Relaxed structures from a DFT study of these cases:
- tetrakis(dimethylamido)hafnium adsorbed on a full inhibitor layer of ethanol (bound by EtOH → C2H5O* + ½ H2; 6.7 per nm²) on bare TiN(100)
- the reaction [C2H5O]* + Hf(NMe2)4 → NMe2* + [C2H5O]Hf(NMe2)3 (Hf(NMe2)4 = tetrakis(dimethylamido)hafnium) at a full inhibitor layer of ethanol (bound by EtOH → C2H5O* + ½ H2; 6.7 per nm²) on bare TiN(100)
- tetrakis(dimethylamido)hafnium adsorbed on a full inhibitor layer of ethanol (bound by EtOH → C2H5O* + ½ H2; 6.7 per nm²), less one molecule per cell, on bare TiN(100)
- the reaction [C2H5O]* + Hf(NMe2)4 → NMe2* + [C2H5O]Hf(NMe2)3 (Hf(NMe2)4 = tetrakis(dimethylamido)hafnium) at a full inhibitor layer of ethanol (bound by EtOH → C2H5O* + ½ H2; 6.7 per nm²), less one molecule per cell, on bare TiN(100)

They can include metastable forms and reference structures, such as a clean host or a free molecule. Learned potentials proposed many of the starting structures, and made any amorphous part.

A slab (C32H84HfN84O12Ti80), relaxed in r2SCAN+rVV10 with the first 80 atoms held:
293
Lattice="13.3585 0 0 0 13.3585 0 0 0 32.5" pbc="T T F"
N 0 0 6
N 6.679 0 6
Ti 4.676 0.668 6
Ti 11.355 0.668 6
N 2.672 1.336 6
N 9.351 1.336 6
Ti 0.668 2.004 6
Ti 7.347 2.004 6
N 5.343 2.672 6
N 12.023 2.672 6
Ti 3.34 3.34 6
Ti 10.019 3.34 6
N 1.336 4.008 6
N 8.015 4.008 6
Ti 6.011 4.676 6
Ti 12.691 4.676 6
N 4.008 5.343 6
N 10.687 5.343 6
Ti 2.004 6.011 6
Ti 8.683 6.011 6
N 0 6.679 6
N 6.679 6.679 6
Ti 4.676 7.347 6
Ti 11.355 7.347 6
N 2.672 8.015 6
N 9.351 8.015 6
Ti 0.668 8.683 6
Ti 7.347 8.683 6
N 5.343 9.351 6
N 12.023 9.351 6
Ti 3.34 10.019 6
Ti 10.019 10.019 6
N 1.336 10.687 6
N 8.015 10.687 6
Ti 6.011 11.355 6
Ti 12.691 11.355 6
N 4.008 12.023 6
N 10.687 12.023 6
Ti 2.004 12.691 6
Ti 8.683 12.691 6
Ti 0 0 8.112
Ti 6.679 0 8.112
N 4.676 0.668 8.112
N 11.355 0.668 8.112
Ti 2.672 1.336 8.112
Ti 9.351 1.336 8.112
N 0.668 2.004 8.112
N 7.347 2.004 8.112
Ti 5.343 2.672 8.112
Ti 12.023 2.672 8.112
N 3.34 3.34 8.112
N 10.019 3.34 8.112
Ti 1.336 4.008 8.112
Ti 8.015 4.008 8.112
N 6.011 4.676 8.112
N 12.691 4.676 8.112
Ti 4.008 5.343 8.112
Ti 10.687 5.343 8.112
N 2.004 6.011 8.112
N 8.683 6.011 8.112
Ti 0 6.679 8.112
Ti 6.679 6.679 8.112
N 4.676 7.347 8.112
N 11.355 7.347 8.112
Ti 2.672 8.015 8.112
Ti 9.351 8.015 8.112
N 0.668 8.683 8.112
N 7.347 8.683 8.112
Ti 5.343 9.351 8.112
Ti 12.023 9.351 8.112
N 3.34 10.019 8.112
N 10.019 10.019 8.112
Ti 1.336 10.687 8.112
Ti 8.015 10.687 8.112
N 6.011 11.355 8.112
N 12.691 11.355 8.112
Ti 4.008 12.023 8.112
Ti 10.687 12.023 8.112
N 2.004 12.691 8.112
N 8.683 12.691 8.112
Ti 4.67 0.642 10.222
Ti 11.35 0.678 10.221
N 9.347 1.333 10.243
Ti 0.667 2.007 10.217
Ti 7.345 2.001 10.232
N 5.346 2.673 10.245
Ti 3.344 3.329 10.224
Ti 10.027 3.367 10.22
N 1.334 4.02 10.236
Ti 12.653 4.647 10.212
Ti 6.019 4.711 10.223
Ti 2.042 6.039 10.216
Ti 8.676 5.976 10.222
N 0.003 6.669 10.235
Ti 4.67 7.318 10.221
Ti 11.351 7.36 10.224
N 9.349 8.014 10.245
Ti 0.669 8.683 10.217
Ti 7.349 8.683 10.228
N 5.347 9.352 10.243
Ti 3.342 10.008 10.219
Ti 10.026 10.046 10.222
N 1.333 10.699 10.234
Ti 12.65 11.325 10.211
Ti 6.019 11.393 10.223
Ti 8.675 12.65 10.225
Ti 2.043 12.72 10.21
N 0.003 13.347 10.233
N 6.682 0.005 10.264
N 2.675 1.342 10.257
N 12.02 2.666 10.258
N 8.013 4 10.262
N 4.011 5.336 10.267
N 10.684 5.351 10.264
N 6.683 6.686 10.261
N 2.675 8.02 10.255
N 12.02 9.345 10.258
N 8.012 10.68 10.268
N 4.011 12.016 10.264
N 10.682 12.029 10.265
Ti 13.355 0.014 12.199
Ti 9.353 1.34 12.209
Ti 5.341 2.668 12.216
Ti 1.332 3.993 12.21
Ti 0 6.699 12.202
Ti 9.357 8.018 12.217
Ti 5.34 9.35 12.209
Ti 1.339 10.672 12.202
N 4.671 0.682 12.319
N 11.36 0.675 12.296
N 0.665 2.003 12.292
N 7.346 1.999 12.309
N 3.332 3.329 12.31
N 10.025 3.324 12.309
N 6.018 4.666 12.305
N 12.705 4.676 12.305
N 1.989 6.012 12.325
N 8.682 6.021 12.305
N 4.673 7.362 12.313
N 11.364 7.36 12.313
N 0.67 8.684 12.295
N 7.346 8.682 12.299
N 3.334 10.009 12.305
N 10.028 10.005 12.32
N 6.006 11.344 12.299
N 12.706 11.358 12.307
N 1.984 12.691 12.309
N 8.681 12.699 12.308
Ti 10.708 5.33 12.529
Ti 3.992 5.353 12.536
Ti 3.988 12.031 12.533
Ti 10.698 12.016 12.544
Ti 2.664 1.345 12.563
Ti 12.031 2.665 12.589
Ti 8.004 4.009 12.564
Ti 6.696 6.682 12.574
Ti 2.67 8.025 12.569
Ti 12.03 9.35 12.571
Ti 8.005 10.673 12.6
Ti 6.69 13.353 12.584
O 3.95 11.869 14.35
O 6.65 0.092 14.395
O 2.501 1.302 14.385
O 12.089 2.652 14.387
O 8.046 3.893 14.368
O 4.022 5.171 14.358
O 10.722 5.493 14.352
O 6.674 6.802 14.378
O 2.558 7.999 14.389
O 12.226 9.435 14.391
O 7.968 10.636 14.373
O 10.709 12.21 14.364
H 4.455 3.198 14.694
H 10.33 7.475 14.705
H 10.632 0.863 14.756
H 4.2 9.889 14.817
H 0.011 4.922 14.928
H 0.807 9.87 14.908
H 13.016 11.239 14.941
H 0.605 0.774 14.968
H 1.166 3.555 15.05
C 4.643 4.191 15.145
H 5.727 4.369 15.147
H 1.979 6.181 15.103
H 1.841 12.849 15.058
C 1.66 0.56 15.229
H 4.896 0.702 15.25
H 6.202 1.907 15.222
H 8.439 2.063 15.189
H 9.785 3.22 15.183
C 10.194 6.488 15.185
H 0.735 7.458 15.157
H 4.941 7.506 15.192
H 6.304 8.65 15.162
C 13.133 10.171 15.173
C 4.427 10.887 15.227
H 9.175 13.291 15.173
C 10.275 13.269 15.176
C 8.704 3.122 15.335
H 9.115 6.318 15.305
C 1.809 7.243 15.306
C 6.026 7.598 15.335
H 5.516 10.992 15.299
C 5.978 0.84 15.376
C 0.311 4.057 15.522
C 12.495 3.11 15.642
H 10.118 9.856 15.708
C 8.124 10.66 15.753
H 8.836 8.651 15.915
H 11.653 3.629 16.117
H 8.393 11.675 16.063
C 9.161 9.654 16.192
H 7.159 10.431 16.225
H 12.75 2.245 16.268
H 11.979 6.675 16.373
H 3.017 3.963 16.541
H 0.633 4.412 16.505
C 10.909 6.512 16.522
H 2.694 10.927 16.503
C 4.087 4.173 16.555
C 3.78 11.009 16.592
C 10.807 13.131 16.59
H 11.9 13.124 16.584
C 1.911 0.901 16.684
C 8.317 3.568 16.732
C 6.41 7.187 16.744
C 2.211 7.565 16.731
C 12.9 9.945 16.654
C 6.415 0.428 16.769
H 7.484 0.604 16.913
H 2.956 0.71 16.935
H 1.699 1.952 16.886
H 7.249 3.422 16.909
H 8.539 4.629 16.858
H 6.198 6.128 16.9
H 3.267 7.33 16.883
H 7.472 7.352 16.939
H 12.973 8.886 16.906
H 11.91 10.301 16.937
H 6.22 12.726 16.937
H 4.244 5.133 17.049
H 2.055 8.62 16.955
H 4.58 3.395 17.145
H 10.77 5.568 17.055
H 10.522 7.319 17.148
H 4.017 11.968 17.056
H 10.462 12.203 17.05
H 10.47 0.61 17.206
H 4.13 10.209 17.25
H 0.283 10.494 17.241
H 1.283 0.286 17.334
H 9.276 9.69 17.28
H 1.622 6.97 17.435
H 5.871 1.002 17.523
H 8.872 3.003 17.485
H 5.841 7.77 17.475
H 6.428 10.398 18.2
H 8.427 11.872 18.352
H 8.62 5.892 18.744
H 10.528 9.074 18.981
C 6.434 10.377 19.301
C 8.376 11.766 19.447
H 11.743 10.236 19.517
H 6.298 6.405 19.594
H 10 6.562 19.63
H 5.979 9.43 19.609
H 5.772 11.19 19.641
C 8.982 6.181 19.742
H 12.025 8.495 19.721
C 11.258 9.283 19.776
N 7.77 10.512 19.837
H 9.394 11.843 19.839
H 7.803 12.63 19.82
H 9.034 5.26 20.344
N 8.126 7.171 20.355
C 6.782 6.667 20.547
H 6.153 7.413 21.047
Hf 8.604 9.053 20.995
N 10.609 9.335 21.07
H 6.774 5.764 21.177
H 12.038 10.594 21.985
C 11.534 9.628 22.139
H 12.32 8.863 22.216
H 7.135 11.244 22.695
N 7.83 9.275 22.86
H 11.007 9.671 23.093
H 8.339 7.291 23.341
C 7.16 10.429 23.42
H 6.123 10.196 23.707
C 7.852 8.163 23.79
H 6.836 7.859 24.087
H 7.67 10.793 24.324
H 8.399 8.413 24.711

A slab (C32H84HfN84O12Ti80), relaxed in r2SCAN+rVV10 with the first 80 atoms held:
293
Lattice="13.3585 0 0 0 13.3585 0 0 0 32.5" pbc="T T F"
N 0 0 6
N 6.679 0 6
Ti 4.676 0.668 6
Ti 11.355 0.668 6
N 2.672 1.336 6
N 9.351 1.336 6
Ti 0.668 2.004 6
Ti 7.347 2.004 6
N 5.343 2.672 6
N 12.023 2.672 6
Ti 3.34 3.34 6
Ti 10.019 3.34 6
N 1.336 4.008 6
N 8.015 4.008 6
Ti 6.011 4.676 6
Ti 12.691 4.676 6
N 4.008 5.343 6
N 10.687 5.343 6
Ti 2.004 6.011 6
Ti 8.683 6.011 6
N 0 6.679 6
N 6.679 6.679 6
Ti 4.676 7.347 6
Ti 11.355 7.347 6
N 2.672 8.015 6
N 9.351 8.015 6
Ti 0.668 8.683 6
Ti 7.347 8.683 6
N 5.343 9.351 6
N 12.023 9.351 6
Ti 3.34 10.019 6
Ti 10.019 10.019 6
N 1.336 10.687 6
N 8.015 10.687 6
Ti 6.011 11.355 6
Ti 12.691 11.355 6
N 4.008 12.023 6
N 10.687 12.023 6
Ti 2.004 12.691 6
Ti 8.683 12.691 6
Ti 0 0 8.112
Ti 6.679 0 8.112
N 4.676 0.668 8.112
N 11.355 0.668 8.112
Ti 2.672 1.336 8.112
Ti 9.351 1.336 8.112
N 0.668 2.004 8.112
N 7.347 2.004 8.112
Ti 5.343 2.672 8.112
Ti 12.023 2.672 8.112
N 3.34 3.34 8.112
N 10.019 3.34 8.112
Ti 1.336 4.008 8.112
Ti 8.015 4.008 8.112
N 6.011 4.676 8.112
N 12.691 4.676 8.112
Ti 4.008 5.343 8.112
Ti 10.687 5.343 8.112
N 2.004 6.011 8.112
N 8.683 6.011 8.112
Ti 0 6.679 8.112
Ti 6.679 6.679 8.112
N 4.676 7.347 8.112
N 11.355 7.347 8.112
Ti 2.672 8.015 8.112
Ti 9.351 8.015 8.112
N 0.668 8.683 8.112
N 7.347 8.683 8.112
Ti 5.343 9.351 8.112
Ti 12.023 9.351 8.112
N 3.34 10.019 8.112
N 10.019 10.019 8.112
Ti 1.336 10.687 8.112
Ti 8.015 10.687 8.112
N 6.011 11.355 8.112
N 12.691 11.355 8.112
Ti 4.008 12.023 8.112
Ti 10.687 12.023 8.112
N 2.004 12.691 8.112
N 8.683 12.691 8.112
Ti 4.671 0.64 10.224
Ti 11.35 0.678 10.222
N 9.347 1.334 10.244
Ti 0.667 2.007 10.218
Ti 7.345 2.001 10.233
N 5.346 2.672 10.246
Ti 3.342 3.329 10.224
Ti 10.026 3.368 10.222
N 1.333 4.019 10.236
Ti 12.651 4.647 10.213
Ti 6.02 4.71 10.223
Ti 2.043 6.038 10.217
Ti 8.675 5.974 10.222
N 0.004 6.669 10.234
Ti 4.669 7.317 10.221
Ti 11.352 7.359 10.223
N 9.35 8.014 10.245
Ti 0.67 8.683 10.217
Ti 7.35 8.684 10.227
N 5.346 9.352 10.243
Ti 3.342 10.009 10.22
Ti 10.025 10.048 10.222
N 1.332 10.699 10.234
Ti 12.649 11.326 10.212
Ti 6.02 11.393 10.224
Ti 8.673 12.649 10.226
Ti 2.045 12.719 10.212
N 0.003 13.348 10.233
N 6.683 0.005 10.266
N 2.675 1.342 10.258
N 12.019 2.666 10.259
N 8.012 4 10.264
N 4.011 5.335 10.267
N 10.684 5.351 10.265
N 6.683 6.685 10.261
N 2.675 8.02 10.255
N 12.019 9.345 10.258
N 8.012 10.68 10.269
N 4.011 12.016 10.265
N 10.682 12.029 10.267
Ti 13.354 0.013 12.2
Ti 9.353 1.34 12.21
Ti 5.341 2.668 12.217
Ti 1.332 3.993 12.211
Ti 0 6.698 12.202
Ti 9.357 8.018 12.216
Ti 5.34 9.35 12.208
Ti 1.339 10.673 12.203
N 4.672 0.681 12.32
N 11.359 0.675 12.298
N 0.665 2.002 12.293
N 7.347 1.999 12.31
N 3.332 3.328 12.308
N 10.023 3.325 12.31
N 6.018 4.665 12.304
N 12.704 4.676 12.304
N 1.988 6.012 12.326
N 8.683 6.021 12.305
N 4.673 7.361 12.31
N 11.364 7.36 12.311
N 0.67 8.684 12.293
N 7.347 8.683 12.296
N 3.335 10.009 12.305
N 10.027 10.006 12.32
N 6.007 11.343 12.302
N 12.705 11.36 12.305
N 1.985 12.691 12.31
N 8.681 12.697 12.31
Ti 10.707 5.334 12.533
Ti 3.99 5.351 12.535
Ti 3.989 12.03 12.537
Ti 10.696 12.019 12.55
Ti 2.664 1.344 12.565
Ti 12.03 2.666 12.589
Ti 8.006 4.008 12.572
Ti 6.695 6.68 12.564
Ti 2.67 8.024 12.569
Ti 12.029 9.352 12.564
Ti 8.005 10.669 12.608
Ti 6.691 13.352 12.587
O 6.658 0.092 14.397
O 2.5 1.296 14.388
O 12.088 2.66 14.387
O 8.048 3.901 14.376
O 4.018 5.162 14.357
O 10.727 5.5 14.356
O 6.666 6.802 14.367
O 2.564 8 14.388
O 12.228 9.441 14.385
O 7.971 10.618 14.382
O 3.955 11.868 14.353
O 10.71 12.213 14.368
H 4.464 3.187 14.676
H 10.385 7.49 14.716
H 10.685 0.861 14.795
H 4.182 9.891 14.842
H 0.043 4.917 14.907
H 0.809 9.928 14.862
H 12.973 11.259 14.949
H 0.601 0.765 14.961
H 1.182 3.536 15.034
H 1.838 12.839 15.05
C 4.642 4.179 15.138
H 5.724 4.364 15.147
H 1.997 6.188 15.127
C 1.655 0.549 15.225
H 6.219 1.908 15.226
H 8.479 2.102 15.243
H 9.789 3.299 15.239
C 10.215 6.505 15.188
H 0.753 7.466 15.185
H 4.919 7.494 15.163
H 6.281 8.64 15.167
C 13.13 10.191 15.156
C 4.44 10.89 15.23
H 9.206 13.319 15.199
C 10.305 13.27 15.199
H 4.916 0.7 15.275
H 9.129 6.363 15.293
C 1.829 7.252 15.322
C 6.002 7.585 15.321
H 5.533 10.975 15.269
C 6 0.841 15.387
C 8.709 3.171 15.373
C 0.335 4.053 15.505
C 12.506 3.122 15.637
H 10.128 9.823 15.691
C 8.149 10.659 15.762
H 8.832 8.642 15.95
H 8.439 11.674 16.049
H 11.674 3.656 16.112
C 9.18 9.644 16.202
H 7.186 10.454 16.25
H 12.753 2.258 16.269
H 11.99 6.601 16.402
H 3.012 3.91 16.521
C 4.077 4.14 16.544
H 0.665 4.412 16.484
C 10.91 6.507 16.537
C 12.946 9.923 16.635
H 2.748 10.971 16.562
C 3.838 11.043 16.614
C 10.833 13.092 16.611
H 11.926 13.064 16.606
C 1.899 0.88 16.684
C 6.377 7.153 16.724
C 2.252 7.586 16.739
C 6.456 0.433 16.774
C 8.281 3.627 16.756
H 7.525 0.618 16.906
H 2.944 0.694 16.938
H 1.678 1.928 16.895
H 7.215 3.45 16.914
H 8.47 4.695 16.879
H 6.166 6.091 16.862
H 3.304 7.335 16.883
H 7.44 7.313 16.911
H 2.118 8.648 16.948
H 13.073 8.861 16.852
H 6.272 12.729 16.945
H 4.213 5.1 17.044
H 11.949 10.222 16.958
H 4.099 12.009 17.049
H 4.581 3.368 17.133
H 10.708 5.583 17.085
H 10.57 7.35 17.143
H 10.469 12.162 17.053
H 10.513 0.567 17.243
H 0.324 10.484 17.218
H 1.271 0.255 17.326
H 9.329 9.696 17.287
H 4.202 10.253 17.276
H 5.915 1.003 17.535
H 8.837 3.083 17.525
H 1.659 7.014 17.458
H 5.812 7.723 17.466
H 6.549 9.991 18.297
H 8.307 11.76 18.32
H 8.825 7.35 18.87
H 12.436 8.178 18.892
H 7.469 6.321 19.34
C 6.646 9.957 19.394
H 12.283 10.7 19.404
C 8.344 11.639 19.413
H 9.138 5.744 19.542
C 8.486 6.627 19.629
H 6.381 8.948 19.721
H 9.36 11.891 19.732
N 7.983 10.3 19.825
H 5.896 10.654 19.802
H 7.665 12.393 19.841
H 11.42 7.091 19.853
C 12.005 8.014 19.89
N 11.18 9.124 20.313
C 11.929 10.361 20.389
H 12.845 7.85 20.583
H 11.314 11.163 20.814
Hf 9.232 9.107 20.924
N 8.526 7.214 20.953
H 12.812 10.258 21.04
H 7.013 6.003 21.796
H 8.661 5.398 22.026
C 8.053 6.315 21.978
H 7.311 10.722 22.688
N 9.212 9.845 22.818
H 8.096 6.801 22.953
H 11.145 9.153 23.264
C 8.131 10.613 23.401
C 10.328 9.71 23.732
H 8.46 11.622 23.694
H 10.723 10.691 24.039
H 7.733 10.128 24.305
H 10.039 9.176 24.65

A slab (C32H84HfN84O12Ti80), relaxed in r2SCAN+rVV10 with the first 80 atoms held:
293
Lattice="13.3585 0 0 0 13.3585 0 0 0 32.5" pbc="T T F"
N 0 0 6
N 6.679 0 6
Ti 4.676 0.668 6
Ti 11.355 0.668 6
N 2.672 1.336 6
N 9.351 1.336 6
Ti 0.668 2.004 6
Ti 7.347 2.004 6
N 5.343 2.672 6
N 12.023 2.672 6
Ti 3.34 3.34 6
Ti 10.019 3.34 6
N 1.336 4.008 6
N 8.015 4.008 6
Ti 6.011 4.676 6
Ti 12.691 4.676 6
N 4.008 5.343 6
N 10.687 5.343 6
Ti 2.004 6.011 6
Ti 8.683 6.011 6
N 0 6.679 6
N 6.679 6.679 6
Ti 4.676 7.347 6
Ti 11.355 7.347 6
N 2.672 8.015 6
N 9.351 8.015 6
Ti 0.668 8.683 6
Ti 7.347 8.683 6
N 5.343 9.351 6
N 12.023 9.351 6
Ti 3.34 10.019 6
Ti 10.019 10.019 6
N 1.336 10.687 6
N 8.015 10.687 6
Ti 6.011 11.355 6
Ti 12.691 11.355 6
N 4.008 12.023 6
N 10.687 12.023 6
Ti 2.004 12.691 6
Ti 8.683 12.691 6
Ti 0 0 8.112
Ti 6.679 0 8.112
N 4.676 0.668 8.112
N 11.355 0.668 8.112
Ti 2.672 1.336 8.112
Ti 9.351 1.336 8.112
N 0.668 2.004 8.112
N 7.347 2.004 8.112
Ti 5.343 2.672 8.112
Ti 12.023 2.672 8.112
N 3.34 3.34 8.112
N 10.019 3.34 8.112
Ti 1.336 4.008 8.112
Ti 8.015 4.008 8.112
N 6.011 4.676 8.112
N 12.691 4.676 8.112
Ti 4.008 5.343 8.112
Ti 10.687 5.343 8.112
N 2.004 6.011 8.112
N 8.683 6.011 8.112
Ti 0 6.679 8.112
Ti 6.679 6.679 8.112
N 4.676 7.347 8.112
N 11.355 7.347 8.112
Ti 2.672 8.015 8.112
Ti 9.351 8.015 8.112
N 0.668 8.683 8.112
N 7.347 8.683 8.112
Ti 5.343 9.351 8.112
Ti 12.023 9.351 8.112
N 3.34 10.019 8.112
N 10.019 10.019 8.112
Ti 1.336 10.687 8.112
Ti 8.015 10.687 8.112
N 6.011 11.355 8.112
N 12.691 11.355 8.112
Ti 4.008 12.023 8.112
Ti 10.687 12.023 8.112
N 2.004 12.691 8.112
N 8.683 12.691 8.112
Ti 4.672 0.634 10.213
Ti 11.363 0.686 10.233
N 9.353 1.334 10.243
Ti 0.666 1.999 10.23
Ti 7.354 2.003 10.228
N 5.348 2.67 10.238
Ti 3.343 3.332 10.219
Ti 10.032 3.363 10.224
N 1.334 4.019 10.239
Ti 12.653 4.648 10.216
Ti 6.019 4.711 10.216
Ti 2.042 6.044 10.221
Ti 8.678 5.974 10.216
N 0.003 6.67 10.239
Ti 4.663 7.321 10.225
Ti 11.354 7.358 10.223
N 9.348 8.014 10.239
Ti 0.665 8.685 10.227
Ti 7.345 8.684 10.223
N 5.342 9.35 10.241
Ti 3.336 10 10.223
Ti 10.025 10.047 10.212
N 1.33 10.697 10.238
Ti 12.655 11.338 10.217
Ti 6.019 11.385 10.221
Ti 2.034 12.713 10.213
Ti 8.674 12.653 10.223
N 0.004 13.349 10.245
N 6.683 0.003 10.257
N 2.675 1.34 10.255
N 12.025 2.669 10.264
N 8.015 3.999 10.261
N 4.011 5.338 10.267
N 10.684 5.35 10.263
N 6.681 6.686 10.26
N 2.67 8.019 10.258
N 12.019 9.349 10.254
N 8.012 10.679 10.262
N 4.008 12.01 10.26
N 10.683 12.035 10.266
Ti 0.006 0.017 12.244
Ti 9.361 1.345 12.216
Ti 5.349 2.665 12.203
Ti 1.345 3.996 12.209
Ti 13.351 6.699 12.209
Ti 9.354 8.019 12.207
Ti 5.334 9.35 12.212
Ti 1.329 10.667 12.213
N 4.681 0.667 12.297
N 11.371 0.691 12.303
N 0.68 2.009 12.324
N 7.348 1.995 12.307
N 3.345 3.339 12.294
N 10.027 3.324 12.312
N 6.022 4.663 12.292
N 12.703 4.687 12.313
N 1.993 6.011 12.343
N 8.677 6.02 12.294
N 4.67 7.363 12.308
N 11.355 7.352 12.307
N 0.656 8.685 12.323
N 7.345 8.685 12.294
N 3.323 9.997 12.299
N 10.019 10.013 12.304
N 6.01 11.338 12.288
N 12.693 11.359 12.315
N 1.998 12.682 12.318
N 8.671 12.697 12.287
Ti 2.703 1.331 12.525
Ti 4.013 5.337 12.542
Ti 10.686 5.342 12.537
Ti 6.698 6.684 12.544
Ti 3.977 12.019 12.528
Ti 10.689 12.022 12.51
Ti 12.042 2.695 12.631
Ti 7.999 4.003 12.553
Ti 2.665 8.014 12.627
Ti 11.997 9.368 12.56
Ti 8.012 10.664 12.602
Ti 6.685 13.343 12.555
O 2.774 1.427 14.344
O 3.995 11.789 14.349
O 10.594 12.286 14.332
O 6.632 0.05 14.375
O 12.118 2.808 14.428
O 7.992 3.895 14.36
O 4.134 5.185 14.352
O 10.589 5.482 14.354
O 6.704 6.814 14.355
O 2.604 7.991 14.442
O 11.983 9.317 14.379
O 8.005 10.621 14.38
H 10.264 0.944 14.515
H 4.423 9.805 14.622
H 12.754 12.736 14.606
H 1.008 0.173 14.776
H 5.781 10.951 14.835
H 8.863 13.241 14.835
H 10.146 7.389 14.943
H 2.626 3.352 15.008
H 6.315 8.701 15.012
C 4.716 10.793 15.027
C 9.947 13.343 14.974
H 6.011 1.84 15.137
H 1.145 2.39 15.071
H 4.749 3.393 15.113
H 12.715 5.391 15.095
H 8.825 6.206 15.083
H 12.519 7.464 15.055
H 0.409 8.717 15.13
H 4.841 0.513 15.242
H 8.315 2.052 15.169
C 2.224 2.354 15.236
H 0.831 4.419 15.244
H 5.927 4.714 15.197
C 9.903 6.346 15.22
C 5.902 0.763 15.342
C 4.866 4.471 15.311
H 5.039 7.504 15.301
C 6.126 7.659 15.308
C 12.702 8.528 15.286
C 0.046 13.337 15.272
H 12.9 0.927 15.425
C 8.53 3.109 15.382
H 9.62 3.233 15.376
H 2.805 6.233 15.438
H 1.184 6.898 15.439
C 2.242 7.16 15.524
H 0.485 10.795 15.472
C 12.332 3.372 15.694
C 13.206 4.61 15.671
H 10.246 10.426 15.791
C 8.116 10.702 15.769
H 1.991 11.687 15.758
H 9.314 8.944 15.987
H 11.359 3.633 16.121
H 8.118 11.757 16.059
H 7.224 10.251 16.223
C 1.02 11.423 16.201
C 9.358 10 16.255
H 12.775 2.613 16.355
C 10.263 0.068 16.458
C 4.448 10.787 16.518
N 0.26 12.619 16.51
H 11.264 0.48 16.612
C 6.397 0.467 16.745
C 2.509 1.966 16.67
C 7.948 3.487 16.733
C 4.388 4.772 16.722
H 13.356 4.97 16.694
C 10.29 6.108 16.67
C 6.703 7.419 16.691
H 7.748 7.724 16.736
C 12.329 8.816 16.725
H 3.437 10.461 16.744
H 6.901 3.195 16.803
H 3.333 4.523 16.846
H 11.352 6.276 16.834
H 9.549 0.731 16.948
H 7.432 0.784 16.878
H 2.108 0.968 16.86
H 3.583 1.958 16.871
H 8.012 4.564 16.884
C 2.502 7.822 16.859
H 11.311 8.507 16.945
H 12.405 9.883 16.93
H 4.587 11.786 16.928
H 10.207 12.443 16.923
H 10.055 5.086 16.967
H 4.516 5.827 16.961
H 6.642 6.364 16.956
H 3.561 8.053 16.983
H 1.937 8.75 16.958
H 5.142 10.11 17.022
H 6.342 12.759 16.959
H 1.201 10.82 17.098
H 9.734 6.781 17.328
H 9.44 10.075 17.344
H 2.033 2.666 17.359
H 4.96 4.188 17.446
H 6.15 7.991 17.441
H 13.001 8.278 17.399
H 5.783 0.994 17.481
H 8.495 2.992 17.54
H 2.202 7.148 17.666
H 2.802 12.584 17.967
H 10.634 1.833 18.392
H 11.522 3.357 18.445
Hf 13.074 13.034 18.453
N 12.67 1.643 18.908
C 11.419 2.37 18.923
H 0.486 3.401 19.043
C 2.752 12.491 19.05
H 11.259 9.715 19.238
H 9.576 11.607 19.248
H 3.211 11.529 19.327
N 11.69 11.792 19.323
H 12.969 10.129 19.428
N 1.385 12.581 19.507
H 3.38 13.285 19.486
H 10.181 13.251 19.488
H 1.292 1.918 19.589
C 0.335 2.442 19.565
C 11.956 10.424 19.712
C 10.366 12.202 19.735
H 11.069 2.551 19.951
H 0.053 2.684 20.601
H 11.862 10.293 20.801
H 10.228 12.091 20.821
C 1.293 12.459 20.949
H 1.7 11.498 21.298
H 0.252 12.518 21.278
H 1.855 13.256 21.46
